Relaxed structures from a DFT study of an adlayer of CH3C on Pt(111)

They can include metastable forms and reference structures, such as a clean host or a free molecule. Learned potentials proposed many of the starting structures, and made any amorphous part.

A slab (C20H30Pt76), relaxed in rev-vdW-DF2 with the first 38 atoms held:
126
Lattice="12.1874 0 0 -6.0937 10.5546 0 0 0 22.5" pbc="T T F"
Pt 0 0 6
Pt 4.811 0.555 6
Pt 9.622 1.111 6
Pt 2.245 1.667 6
Pt 7.056 2.222 6
Pt -0.321 2.777 6
Pt 4.49 3.333 6
Pt 9.301 3.889 6
Pt 1.924 4.444 6
Pt 6.735 5 6
Pt -0.641 5.555 6
Pt 4.169 6.111 6
Pt -3.207 6.666 6
Pt 1.604 7.222 6
Pt 6.414 7.777 6
Pt -0.962 8.333 6
Pt 3.849 8.888 6
Pt -3.528 9.444 6
Pt 1.283 9.999 6
Pt 3.207 0.37 8.283
Pt 8.018 0.926 8.283
Pt 0.641 1.481 8.283
Pt 5.452 2.037 8.283
Pt 10.263 2.592 8.283
Pt 2.886 3.148 8.283
Pt 7.697 3.703 8.283
Pt 0.321 4.259 8.283
Pt 5.132 4.814 8.283
Pt -2.245 5.37 8.283
Pt 2.566 5.925 8.283
Pt 7.377 6.481 8.283
Pt 0 7.036 8.283
Pt 4.811 7.592 8.283
Pt -2.566 8.147 8.283
Pt 2.245 8.703 8.283
Pt -5.132 9.258 8.283
Pt -0.321 9.814 8.283
Pt 4.49 10.369 8.283
Pt 6.084 3.524 10.534
Pt 0.974 5.736 10.535
Pt 1.627 0.194 10.554
Pt 6.422 0.739 10.605
Pt 11.209 1.3 10.557
Pt 3.859 1.849 10.617
Pt 8.659 2.401 10.565
Pt 1.281 2.942 10.592
Pt -1.252 4.058 10.563
Pt 3.559 4.626 10.615
Pt 8.372 5.217 10.581
Pt 5.748 6.327 10.59
Pt -1.593 6.877 10.575
Pt 3.218 7.428 10.567
Pt -4.172 7.95 10.565
Pt 0.667 8.523 10.608
Pt 5.449 9.088 10.591
Pt -1.887 9.632 10.59
Pt 2.892 10.194 10.633
Pt 6.762 5.072 12.814
Pt -0.625 5.507 12.84
Pt 12.169 0.008 12.862
Pt 7.057 2.289 12.926
Pt 9.291 3.963 12.853
Pt 1.905 4.376 12.851
Pt 1.613 7.191 12.937
Pt -3.49 9.444 12.85
Pt 4.815 0.558 13.045
Pt 2.272 1.666 12.985
Pt 6.466 7.806 12.972
Pt -0.915 8.259 13.038
Pt 3.857 8.918 13.04
Pt 1.294 9.995 13.013
Pt 9.559 1.166 13.054
Pt -0.339 2.792 13.091
Pt 4.544 3.368 13.112
Pt 4.146 6.095 13.073
Pt -3.176 6.661 13.183
C 6.283 3.675 14.143
C 2.422 5.801 14.13
C 0.653 1.378 14.154
C 10.139 2.742 14.185
C -1.436 6.694 14.22
C 4.878 7.615 14.205
C -4.15 8.122 14.196
C -0.315 9.787 14.227
C 3.825 1.847 14.252
C 2.884 10.202 14.254
C 0.617 1.212 15.634
C 6.466 3.855 15.617
C 2.261 5.632 15.609
C 3.778 1.858 15.739
C 10.032 2.908 15.664
C -1.285 6.545 15.694
C 4.936 7.598 15.693
C -4.123 8.323 15.671
C -0.316 9.777 15.715
C 2.893 10.202 15.74
H 7.351 4.485 15.804
H 1.372 5.013 15.812
H 9.008 3.197 15.945
H 1.4 0.515 15.961
H -0.35 0.797 15.957
H -1.463 3.69 16.013
H 3.138 5.12 16.039
H -1.826 5.653 16.043
H -0.224 6.443 15.967
H -3.148 8.725 15.986
H -4.892 9.046 15.977
H 6.198 0.16 16.116
H 8.394 0.487 16.139
H 3.354 0.92 16.129
H 3.157 2.694 16.102
H 6.613 2.893 16.137
H 5.589 4.358 16.058
H 2.132 6.596 16.131
H 5.561 6.763 16.05
H 3.936 7.488 16.132
H 5.362 8.536 16.08
H 0.279 8.937 16.106
H 2.475 9.263 16.139
H -1.341 9.679 16.107
H 3.922 10.297 16.124
H 4.784 1.968 16.168
H 10.275 1.986 16.208
H 0.773 2.173 16.155
H -1.687 7.41 16.239
H 7.886 7.378 16.213

A slab (C22H33Pt76), relaxed in rev-vdW-DF2 with the first 38 atoms held:
131
Lattice="12.1874 0 0 -6.0937 10.5546 0 0 0 22.5" pbc="T T F"
Pt 0 0 6
Pt 4.811 0.555 6
Pt 9.622 1.111 6
Pt 2.245 1.667 6
Pt 7.056 2.222 6
Pt -0.321 2.777 6
Pt 4.49 3.333 6
Pt 9.301 3.889 6
Pt 1.924 4.444 6
Pt 6.735 5 6
Pt -0.641 5.555 6
Pt 4.169 6.111 6
Pt -3.207 6.666 6
Pt 1.604 7.222 6
Pt 6.414 7.777 6
Pt -0.962 8.333 6
Pt 3.849 8.888 6
Pt -3.528 9.444 6
Pt 1.283 9.999 6
Pt 3.207 0.37 8.283
Pt 8.018 0.926 8.283
Pt 0.641 1.481 8.283
Pt 5.452 2.037 8.283
Pt 10.263 2.592 8.283
Pt 2.886 3.148 8.283
Pt 7.697 3.703 8.283
Pt 0.321 4.259 8.283
Pt 5.132 4.814 8.283
Pt -2.245 5.37 8.283
Pt 2.566 5.925 8.283
Pt 7.377 6.481 8.283
Pt 0 7.036 8.283
Pt 4.811 7.592 8.283
Pt -2.566 8.147 8.283
Pt 2.245 8.703 8.283
Pt -5.132 9.258 8.283
Pt -0.321 9.814 8.283
Pt 4.49 10.369 8.283
Pt 6.398 0.742 10.532
Pt 3.548 4.645 10.547
Pt -4.162 7.963 10.528
Pt 1.573 0.187 10.607
Pt 3.837 1.851 10.58
Pt 8.697 2.416 10.591
Pt 1.254 2.923 10.552
Pt 6.091 3.543 10.559
Pt -1.294 4.064 10.621
Pt 8.342 5.156 10.598
Pt 0.934 5.758 10.553
Pt 5.773 6.327 10.578
Pt -1.604 6.856 10.606
Pt 3.202 7.419 10.599
Pt 0.634 8.507 10.556
Pt 5.438 9.114 10.605
Pt -1.92 9.617 10.6
Pt 2.88 10.186 10.589
Pt 11.214 1.279 10.656
Pt 1.892 4.427 12.736
Pt 7.002 2.239 12.788
Pt -3.2 6.67 12.861
Pt 6.423 7.776 12.867
Pt -3.49 9.431 12.873
Pt 1.269 9.976 12.876
Pt 4.801 0.554 12.958
Pt 9.522 1.131 13.004
Pt 2.291 1.689 12.951
Pt -0.362 2.769 12.981
Pt 4.482 3.355 12.956
Pt 6.722 5.05 12.977
Pt -0.698 5.486 12.97
Pt 4.139 6.133 12.962
Pt 1.574 7.169 12.994
Pt 3.797 8.867 12.99
Pt -0.99 8.302 13.092
Pt 6.086 10.538 13.357
Pt 9.211 3.898 13.457
C 0.743 1.62 14.244
C 3.892 1.871 14.182
C 5.1 4.836 14.175
C -0.02 6.92 14.208
C 3.169 7.386 14.209
C -4.973 9.087 14.173
C -0.267 9.868 14.159
C 8.37 2.266 14.253
C -1.183 4.044 14.322
C 8.236 5.45 14.269
C 4.303 10.353 14.267
C -4.754 8.864 15.634
C -0.158 9.955 15.644
C 0.912 1.766 15.713
C 3.969 1.881 15.666
C 8.058 2.125 15.702
C 5.081 4.846 15.661
C 8.173 5.703 15.737
C 0.009 6.838 15.692
C 3.168 7.354 15.694
C 4.139 10.355 15.748
C -1.079 4.008 15.805
H -3.84 8.277 15.797
H 5.962 0.444 15.967
H 7.814 1.091 15.967
H 5.001 2.079 15.988
H 1.316 2.756 15.967
H 7.187 2.754 15.952
H 4.063 4.661 16.039
H 0.55 5.938 16.014
H 7.334 6.356 15.997
H 0.771 9.487 16.006
H 3.105 10.115 16.037
H 3.66 0.914 16.092
H 1.624 1.023 16.09
H 3.338 2.671 16.096
H 5.745 4.076 16.082
H 5.411 5.818 16.054
H -3.094 6.205 16.078
H 2.783 6.391 16.064
H -1.012 6.805 16.107
H 4.183 7.499 16.095
H 0.518 7.691 16.145
H 2.532 8.15 16.108
H 6.583 8.329 16.094
H -1.014 9.467 16.141
H 10.464 0.79 16.168
H -1.457 3.045 16.177
H -0.051 4.121 16.172
H 4.808 9.625 16.229
H -4.64 9.814 16.175
H -0.025 1.624 16.266
H 8.892 2.451 16.346
H -1.69 4.793 16.267
H 8.068 4.766 16.307

A slab (C22H33Pt76), relaxed in rev-vdW-DF2 with the first 38 atoms held:
131
Lattice="12.1874 0 0 -6.0937 10.5546 0 0 0 22.5" pbc="T T F"
Pt 0 0 6
Pt 4.811 0.555 6
Pt 9.622 1.111 6
Pt 2.245 1.667 6
Pt 7.056 2.222 6
Pt -0.321 2.777 6
Pt 4.49 3.333 6
Pt 9.301 3.889 6
Pt 1.924 4.444 6
Pt 6.735 5 6
Pt -0.641 5.555 6
Pt 4.169 6.111 6
Pt -3.207 6.666 6
Pt 1.604 7.222 6
Pt 6.414 7.777 6
Pt -0.962 8.333 6
Pt 3.849 8.888 6
Pt -3.528 9.444 6
Pt 1.283 9.999 6
Pt 3.207 0.37 8.283
Pt 8.018 0.926 8.283
Pt 0.641 1.481 8.283
Pt 5.452 2.037 8.283
Pt 10.263 2.592 8.283
Pt 2.886 3.148 8.283
Pt 7.697 3.703 8.283
Pt 0.321 4.259 8.283
Pt 5.132 4.814 8.283
Pt -2.245 5.37 8.283
Pt 2.566 5.925 8.283
Pt 7.377 6.481 8.283
Pt 0 7.036 8.283
Pt 4.811 7.592 8.283
Pt -2.566 8.147 8.283
Pt 2.245 8.703 8.283
Pt -5.132 9.258 8.283
Pt -0.321 9.814 8.283
Pt 4.49 10.369 8.283
Pt 8.661 2.396 10.535
Pt -1.905 9.613 10.546
Pt 1.603 0.216 10.562
Pt 6.398 0.718 10.594
Pt 11.222 1.326 10.602
Pt 3.86 1.83 10.605
Pt 1.279 2.945 10.625
Pt 6.082 3.535 10.552
Pt -1.254 4.092 10.553
Pt 3.52 4.603 10.593
Pt 8.353 5.191 10.57
Pt 0.985 5.717 10.6
Pt 5.795 6.308 10.584
Pt -1.586 6.847 10.609
Pt 3.234 7.44 10.551
Pt -4.159 7.961 10.566
Pt 0.656 8.514 10.587
Pt 5.445 9.074 10.597
Pt 2.901 10.187 10.634
Pt 7.094 2.181 12.826
Pt 9.312 3.921 12.834
Pt 4.201 6.109 12.844
Pt -3.557 9.407 12.821
Pt -0.012 0.037 12.852
Pt 1.675 7.22 12.864
Pt 9.623 1.113 12.977
Pt 4.584 3.278 12.979
Pt 1.991 4.465 13.007
Pt 6.742 4.964 12.978
Pt -0.619 5.611 13.004
Pt -3.216 6.666 13.007
Pt 6.411 7.814 12.992
Pt -0.943 8.304 12.983
Pt 1.313 9.996 12.984
Pt 4.761 0.517 13.078
Pt 2.192 1.697 13.054
Pt -0.311 2.817 13.108
Pt 3.876 8.892 13.47
C 10.139 2.665 14.149
C 3.042 0.231 14.153
C 3.007 3.172 14.198
C 6.243 3.4 14.155
C 0.37 4.374 14.229
C 7.337 6.465 14.188
C -1.645 6.861 14.23
C 3.176 7.175 14.211
C -0.261 9.755 14.209
C 5.683 9.217 14.268
C 2.798 10.337 14.327
C 2.872 0.067 15.631
C 9.947 2.817 15.619
C 6.354 3.285 15.633
C 3.161 3.119 15.679
C 0.377 4.41 15.72
C 7.277 6.418 15.674
C -1.695 6.876 15.714
C 3.091 6.879 15.667
C 5.91 9.39 15.733
C -0.22 9.687 15.694
H 2.826 5.829 15.835
C 2.729 10.492 15.806
H 1.91 0.497 15.944
H 8.977 2.408 15.915
H 3.996 2.459 15.937
H -2.236 3.878 15.907
H -3.226 9.554 15.904
H 6.077 2.271 15.969
H 7.387 3.478 15.952
H 6.234 6.311 16.015
H 0.523 8.943 16.021
H -5.243 9.171 16.012
H 5.704 10.433 16.027
H 6.144 0.105 16.135
H 8.084 0.691 16.115
H 0.558 3.414 16.147
H 5.706 4.011 16.148
H 3.399 4.111 16.092
H -0.58 4.754 16.116
H 1.145 5.097 16.1
H 7.851 5.563 16.065
H -2.155 5.953 16.101
H 7.692 7.33 16.128
H -2.32 7.71 16.071
H -1.182 9.39 16.117
H 9.8 0.239 16.205
H 3.664 0.556 16.212
H 10.728 2.298 16.201
H 2.271 2.737 16.194
H -0.693 6.982 16.158
H 4.058 7.066 16.167
H 2.326 7.503 16.163
H 5.252 8.734 16.328
H 2.464 9.542 16.291

A slab (C22H33Pt76), relaxed in rev-vdW-DF2 with the first 38 atoms held:
131
Lattice="12.1874 0 0 -6.0937 10.5546 0 0 0 22.5" pbc="T T F"
Pt 0 0 6
Pt 4.811 0.555 6
Pt 9.622 1.111 6
Pt 2.245 1.667 6
Pt 7.056 2.222 6
Pt -0.321 2.777 6
Pt 4.49 3.333 6
Pt 9.301 3.889 6
Pt 1.924 4.444 6
Pt 6.735 5 6
Pt -0.641 5.555 6
Pt 4.169 6.111 6
Pt -3.207 6.666 6
Pt 1.604 7.222 6
Pt 6.414 7.777 6
Pt -0.962 8.333 6
Pt 3.849 8.888 6
Pt -3.528 9.444 6
Pt 1.283 9.999 6
Pt 3.207 0.37 8.283
Pt 8.018 0.926 8.283
Pt 0.641 1.481 8.283
Pt 5.452 2.037 8.283
Pt 10.263 2.592 8.283
Pt 2.886 3.148 8.283
Pt 7.697 3.703 8.283
Pt 0.321 4.259 8.283
Pt 5.132 4.814 8.283
Pt -2.245 5.37 8.283
Pt 2.566 5.925 8.283
Pt 7.377 6.481 8.283
Pt 0 7.036 8.283
Pt 4.811 7.592 8.283
Pt -2.566 8.147 8.283
Pt 2.245 8.703 8.283
Pt -5.132 9.258 8.283
Pt -0.321 9.814 8.283
Pt 4.49 10.369 8.283
Pt -1.597 6.84 10.517
Pt -4.188 7.965 10.535
Pt 1.593 0.185 10.556
Pt 6.417 0.764 10.572
Pt 11.232 1.313 10.618
Pt 3.887 1.868 10.595
Pt 1.276 2.989 10.596
Pt -1.305 4.049 10.576
Pt 3.555 4.597 10.611
Pt 8.319 5.137 10.578
Pt 1.019 5.744 10.599
Pt 5.745 6.276 10.605
Pt 3.228 7.383 10.581
Pt 0.669 8.508 10.552
Pt 5.432 9.082 10.56
Pt -1.943 9.65 10.554
Pt 2.911 10.236 10.551
Pt 8.658 2.424 10.658
Pt 6.085 3.518 10.664
Pt 2.256 1.571 12.792
Pt -0.616 5.582 12.781
Pt -3.184 6.683 12.773
Pt -0.952 8.273 12.83
Pt 1.311 10.094 12.828
Pt 6.349 7.736 12.872
Pt 3.848 8.923 12.896
Pt 4.832 0.425 12.958
Pt 7.115 2.24 13.013
Pt 1.903 4.404 13.034
Pt 6.779 5.049 12.993
Pt 1.541 7.321 13.026
Pt -3.53 9.379 13.017
Pt 6.095 10.513 12.966
Pt 9.685 1.181 13.113
Pt -0.285 2.813 13.089
Pt 4.097 6.144 13.069
Pt 4.505 3.282 13.366
Pt 9.354 3.981 13.506
C 2.26 8.896 14.098
C -5.177 9.135 14.149
C 5.544 1.812 14.245
C 2.709 2.922 14.188
C 8.32 5.509 14.248
C 2.414 5.966 14.211
C -1.866 9.438 14.152
C 11.367 1.233 14.259
C -1.023 4.317 14.276
C 5.209 4.937 14.264
C 8.598 2.354 14.386
C 2.44 2.619 15.629
C -5.194 9.051 15.634
C 2.346 9.125 15.57
C -1.778 9.216 15.623
C 11.452 1.171 15.743
C 5.543 1.576 15.718
C -0.755 4.641 15.711
C 5.302 5.084 15.748
C 8.346 5.843 15.702
C 2.299 6.023 15.704
H 2.527 10.193 15.746
H 2.573 1.539 15.812
C 8.472 2.324 15.87
H 1.403 2.862 15.893
H -0.876 5.725 15.871
H -2.92 6.396 15.938
H -2.124 8.197 15.858
H 6.252 0.781 15.991
H 4.549 1.255 16.047
H 0.27 4.383 16.004
H 5.426 6.142 16.036
H 1.34 6.482 15.987
H 7.49 6.457 15.996
H -4.543 8.241 15.981
H 3.184 8.573 16.024
H 5.973 8.873 16.014
H -0.74 9.311 15.977
H 10.848 0.338 16.141
H 0.302 1.021 16.063
H 6.161 4.523 16.145
H 3.104 6.623 16.148
H 1.417 8.833 16.088
H -4.808 9.976 16.091
H -1.076 2.1 16.212
H 7.678 3.018 16.183
H 2.338 5.028 16.164
H -2.407 9.921 16.192
H 8.221 1.336 16.28
H 5.792 2.479 16.293
H 3.114 3.152 16.321
H 4.405 4.703 16.253
H 8.343 4.94 16.334
H 9.392 2.664 16.362
H -1.45 4.131 16.4

A slab (C22H33Pt76), relaxed in rev-vdW-DF2 with the first 38 atoms held:
131
Lattice="12.1874 0 0 -6.0937 10.5546 0 0 0 22.5" pbc="T T F"
Pt 0 0 6
Pt 4.811 0.555 6
Pt 9.622 1.111 6
Pt 2.245 1.667 6
Pt 7.056 2.222 6
Pt -0.321 2.777 6
Pt 4.49 3.333 6
Pt 9.301 3.889 6
Pt 1.924 4.444 6
Pt 6.735 5 6
Pt -0.641 5.555 6
Pt 4.169 6.111 6
Pt -3.207 6.666 6
Pt 1.604 7.222 6
Pt 6.414 7.777 6
Pt -0.962 8.333 6
Pt 3.849 8.888 6
Pt -3.528 9.444 6
Pt 1.283 9.999 6
Pt 3.207 0.37 8.283
Pt 8.018 0.926 8.283
Pt 0.641 1.481 8.283
Pt 5.452 2.037 8.283
Pt 10.263 2.592 8.283
Pt 2.886 3.148 8.283
Pt 7.697 3.703 8.283
Pt 0.321 4.259 8.283
Pt 5.132 4.814 8.283
Pt -2.245 5.37 8.283
Pt 2.566 5.925 8.283
Pt 7.377 6.481 8.283
Pt 0 7.036 8.283
Pt 4.811 7.592 8.283
Pt -2.566 8.147 8.283
Pt 2.245 8.703 8.283
Pt -5.132 9.258 8.283
Pt -0.321 9.814 8.283
Pt 4.49 10.369 8.283
Pt 1.267 2.953 10.542
Pt 8.346 5.178 10.543
Pt 1.633 0.148 10.56
Pt 11.217 1.293 10.551
Pt 3.854 1.849 10.584
Pt 8.626 2.423 10.601
Pt 6.075 3.489 10.601
Pt -1.287 4.065 10.609
Pt 3.533 4.638 10.56
Pt 0.946 5.778 10.582
Pt 5.742 6.308 10.564
Pt -1.583 6.869 10.577
Pt 3.176 7.411 10.607
Pt -4.18 7.978 10.557
Pt 0.649 8.561 10.599
Pt 5.426 9.064 10.61
Pt -1.89 9.645 10.612
Pt 2.895 10.169 10.567
Pt 6.441 0.759 10.659
Pt 9.665 1.102 12.825
Pt 1.831 4.432 12.81
Pt 6.675 5.069 12.799
Pt -3.182 6.66 12.842
Pt 2.256 1.618 12.893
Pt -6.035 10.485 12.881
Pt 4.796 0.601 12.992
Pt -0.317 2.681 13.004
Pt 4.358 3.394 12.975
Pt 9.309 3.929 13.002
Pt -0.665 5.478 12.983
Pt 4.091 6.107 13.018
Pt 1.568 7.228 13.047
Pt 6.467 7.766 12.96
Pt -0.933 8.36 13.012
Pt 1.303 10.071 13.038
Pt 3.909 8.909 13.085
Pt -3.463 9.395 13.098
Pt 7.014 2.341 13.309
C 0.703 1.343 14.134
C 8.22 1.008 14.186
C -1.256 3.971 14.216
C 7.673 4.027 14.191
C 3.279 4.646 14.158
C -0.103 6.949 14.207
C 4.901 7.524 14.197
C -4.133 7.811 14.181
C 2.254 8.723 14.223
C 5.253 2.122 14.259
C -1.816 9.694 14.257
C 8.597 1.069 15.629
C 0.778 1.177 15.615
C 7.623 4.374 15.643
C 3.038 4.655 15.627
C 5.099 2.2 15.739
C -1.191 3.861 15.7
C -0.251 6.849 15.685
C 4.98 7.42 15.68
C -4.079 7.704 15.664
C 2.185 8.684 15.719
C -1.712 9.765 15.737
H 9.47 0.437 15.844
H 1.453 0.34 15.859
H 8.884 2.099 15.871
H 6.638 4.797 15.905
H 8.384 5.128 15.879
H 2.357 5.482 15.882
H -1.282 6.542 15.92
H -0.216 0.947 16.036
H 4.062 1.988 16.042
H -1.501 2.856 16.018
H 2.568 3.713 15.951
H 5.635 6.581 15.956
H 7.425 6.936 16.031
H -3.072 7.418 15.999
H -0.697 10.077 16.026
H 1.159 2.086 16.111
H 5.349 3.208 16.094
H -0.158 4.013 16.052
H 0.418 6.081 16.104
H 4.007 7.208 16.131
H 2.134 7.651 16.087
H 5.384 8.343 16.131
H -4.351 8.657 16.147
H 1.289 9.208 16.082
H -2.424 10.499 16.146
H -1.836 4.592 16.21
H 3.968 4.793 16.203
H -0.059 7.789 16.209
H -1.911 8.806 16.223
H 3.055 9.158 16.187
H 7.776 0.783 16.309
H 5.764 1.498 16.263
H 7.79 3.509 16.303

A slab (C24H36Pt76), relaxed in rev-vdW-DF2 with the first 38 atoms held:
136
Lattice="12.1874 0 0 -6.0937 10.5546 0 0 0 22.5" pbc="T T F"
Pt 0 0 6
Pt 4.811 0.555 6
Pt 9.622 1.111 6
Pt 2.245 1.667 6
Pt 7.056 2.222 6
Pt -0.321 2.777 6
Pt 4.49 3.333 6
Pt 9.301 3.889 6
Pt 1.924 4.444 6
Pt 6.735 5 6
Pt -0.641 5.555 6
Pt 4.169 6.111 6
Pt -3.207 6.666 6
Pt 1.604 7.222 6
Pt 6.414 7.777 6
Pt -0.962 8.333 6
Pt 3.849 8.888 6
Pt -3.528 9.444 6
Pt 1.283 9.999 6
Pt 3.207 0.37 8.283
Pt 8.018 0.926 8.283
Pt 0.641 1.481 8.283
Pt 5.452 2.037 8.283
Pt 10.263 2.592 8.283
Pt 2.886 3.148 8.283
Pt 7.697 3.703 8.283
Pt 0.321 4.259 8.283
Pt 5.132 4.814 8.283
Pt -2.245 5.37 8.283
Pt 2.566 5.925 8.283
Pt 7.377 6.481 8.283
Pt 0 7.036 8.283
Pt 4.811 7.592 8.283
Pt -2.566 8.147 8.283
Pt 2.245 8.703 8.283
Pt -5.132 9.258 8.283
Pt -0.321 9.814 8.283
Pt 4.49 10.369 8.283
Pt 1.601 0.201 10.536
Pt -4.168 7.959 10.519
Pt 5.429 9.079 10.53
Pt 2.903 10.235 10.542
Pt 6.424 0.763 10.577
Pt 11.231 1.329 10.6
Pt 3.887 1.874 10.574
Pt 8.673 2.436 10.649
Pt 1.268 3.01 10.602
Pt -1.281 4.088 10.636
Pt 3.541 4.601 10.605
Pt 8.338 5.14 10.566
Pt 5.742 6.268 10.572
Pt -1.566 6.846 10.551
Pt 3.19 7.368 10.611
Pt 0.665 8.508 10.59
Pt -1.919 9.64 10.562
Pt 6.092 3.52 10.655
Pt 0.996 5.749 10.652
Pt 2.248 1.615 12.783
Pt -3.182 6.672 12.765
Pt 6.366 7.709 12.802
Pt 3.871 8.913 12.827
Pt 4.815 0.504 12.927
Pt -1.044 8.387 12.912
Pt -3.599 9.415 12.931
Pt 1.316 10.11 12.853
Pt 6.082 10.502 12.918
Pt 7.129 2.25 13.004
Pt 6.837 5.024 12.961
Pt -0.63 5.571 12.963
Pt 4.176 6.134 13.02
Pt 9.677 1.169 13.089
Pt -0.276 2.76 13.076
Pt 1.914 4.453 13.055
Pt 1.564 7.35 13.222
Pt 4.509 3.302 13.33
Pt 9.374 3.949 13.562
C 2.359 8.974 14.124
C -5.223 9.101 14.097
C 11.353 1.173 14.242
C 5.554 1.854 14.233
C 2.719 2.959 14.183
C 5.274 4.922 14.235
C -0.185 7.12 14.204
C -2.042 9.649 14.164
C 8.347 5.495 14.258
C 2.584 5.968 14.254
C 8.596 2.323 14.399
C -1.001 4.16 14.366
C 2.452 2.66 15.625
C 6.893 8.92 15.571
C 2.56 9.257 15.574
C -2.203 9.631 15.641
C 11.431 0.97 15.713
C 5.563 1.633 15.705
C 5.445 4.989 15.717
C 8.371 5.826 15.713
C -0.351 7.259 15.673
H 2.981 10.263 15.676
H 2.503 1.574 15.798
C -0.704 4.252 15.822
C 2.668 6.012 15.751
C 8.472 2.3 15.886
H 1.442 2.979 15.909
H -2.928 6.434 15.931
H -4.605 8.131 15.883
H 5.875 8.619 15.874
H 6.226 0.795 15.97
H 6.353 4.45 16.009
H 0.326 4.597 15.99
H 7.494 6.392 16.034
H -1.407 7.215 15.955
H 0.034 8.233 16.005
H 3.264 8.548 16.038
H -2.663 8.689 15.964
H -2.885 10.434 15.956
H 5.037 10.5 15.962
H 0.269 1.125 16.079
H 4.558 1.393 16.062
H 5.547 6.027 16.071
H 3.581 6.529 16.072
H 1.619 9.225 16.149
H -5.016 9.825 16.127
H 7.682 2.997 16.192
H 2.67 5.018 16.212
H 1.839 6.573 16.188
H -1.259 9.754 16.184
H 8.225 1.318 16.311
H 10.77 1.629 16.28
H 5.885 2.518 16.265
H 3.173 3.13 16.314
H -0.801 3.284 16.324
H 4.611 4.528 16.261
H -1.388 4.946 16.33
H 8.435 4.926 16.346
H 0.157 6.488 16.254
H 9.385 2.671 16.371

A slab (C24H36Pt76), relaxed in rev-vdW-DF2 with the first 38 atoms held:
136
Lattice="12.1874 0 0 -6.0937 10.5546 0 0 0 22.5" pbc="T T F"
Pt 0 0 6
Pt 4.811 0.555 6
Pt 9.622 1.111 6
Pt 2.245 1.667 6
Pt 7.056 2.222 6
Pt -0.321 2.777 6
Pt 4.49 3.333 6
Pt 9.301 3.889 6
Pt 1.924 4.444 6
Pt 6.735 5 6
Pt -0.641 5.555 6
Pt 4.169 6.111 6
Pt -3.207 6.666 6
Pt 1.604 7.222 6
Pt 6.414 7.777 6
Pt -0.962 8.333 6
Pt 3.849 8.888 6
Pt -3.528 9.444 6
Pt 1.283 9.999 6
Pt 3.207 0.37 8.283
Pt 8.018 0.926 8.283
Pt 0.641 1.481 8.283
Pt 5.452 2.037 8.283
Pt 10.263 2.592 8.283
Pt 2.886 3.148 8.283
Pt 7.697 3.703 8.283
Pt 0.321 4.259 8.283
Pt 5.132 4.814 8.283
Pt -2.245 5.37 8.283
Pt 2.566 5.925 8.283
Pt 7.377 6.481 8.283
Pt 0 7.036 8.283
Pt 4.811 7.592 8.283
Pt -2.566 8.147 8.283
Pt 2.245 8.703 8.283
Pt -5.132 9.258 8.283
Pt -0.321 9.814 8.283
Pt 4.49 10.369 8.283
Pt 1.623 0.206 10.526
Pt 6.406 0.717 10.545
Pt 8.693 2.423 10.545
Pt 6.059 3.555 10.544
Pt 0.946 5.716 10.536
Pt 0.643 8.505 10.548
Pt 11.233 1.335 10.586
Pt 3.84 1.866 10.591
Pt 8.352 5.188 10.639
Pt 5.772 6.296 10.629
Pt 3.252 7.399 10.568
Pt -4.152 7.911 10.563
Pt 5.465 9.069 10.553
Pt -1.898 9.609 10.556
Pt 2.9 10.18 10.575
Pt 1.275 2.981 10.658
Pt -1.266 4.072 10.656
Pt 3.512 4.655 10.65
Pt -1.604 6.822 10.666
Pt 7.036 2.229 12.729
Pt 1.594 7.232 12.758
Pt -3.466 9.446 12.775
Pt 6.092 10.481 12.8
Pt 9.54 1.08 12.932
Pt 6.542 7.801 12.943
Pt 1.294 9.973 12.945
Pt 4.833 0.545 12.968
Pt 2.236 1.614 12.985
Pt 4.453 3.265 12.962
Pt 9.255 3.906 12.98
Pt 1.935 4.44 13.023
Pt 6.75 4.972 12.97
Pt -0.637 5.512 13.049
Pt -0.936 8.3 13.005
Pt 3.88 8.918 12.955
Pt 4.245 6.141 13.233
Pt -0.37 2.676 13.288
Pt -3.158 6.668 13.449
C 2.469 6.079 14.125
C 0.661 1.205 14.191
C 3.833 1.783 14.203
C 10.041 2.531 14.231
C 5.176 4.658 14.221
C 4.964 7.753 14.209
C -4.12 8.238 14.231
C -0.292 9.818 14.181
C 2.872 10.15 14.185
C 0.359 4.243 14.301
C 8.237 5.057 14.324
C -1.385 6.869 14.362
C 2.263 6.472 15.541
C 0.644 0.932 15.655
C 3.788 1.715 15.687
C 9.828 2.51 15.701
C 5.09 4.51 15.701
H 2.68 7.473 15.673
C 5.158 7.891 15.68
C -4.055 8.549 15.687
C -0.25 9.871 15.665
C 2.867 10.142 15.67
C 0.506 4.161 15.791
C 8.083 4.977 15.799
H 1.202 6.559 15.768
C -1.26 6.882 15.845
H 11.952 0.323 15.922
H 8.769 2.318 15.928
H 5.408 8.929 15.935
H -3.138 9.124 15.891
H 6.215 0.297 16.006
H 1.536 0.385 15.964
H 3.439 0.724 16.009
H 1.498 3.75 16.04
H 4.047 4.309 15.982
H 5.991 7.261 16.019
H -4.898 9.148 16.027
H 8.318 0.38 16.073
H 4.78 1.874 16.133
H 3.096 2.462 16.106
H 5.696 3.666 16.057
H 7.659 4.021 16.131
H 7.407 5.775 16.14
H 0.417 9.099 16.075
H 2.487 9.188 16.062
H -1.245 9.719 16.107
H 3.878 10.284 16.076
H 10.428 1.738 16.199
H -0.245 3.499 16.233
H 10.085 3.474 16.157
H 5.407 5.41 16.244
H -0.27 7.204 16.191
H 0.606 1.843 16.262
H 0.418 5.11 16.317
H 9.036 5.126 16.323
H 2.73 5.799 16.279
H -1.446 5.88 16.259
H -4.027 7.64 16.31
H -1.983 7.562 16.308
H 4.283 7.615 16.28
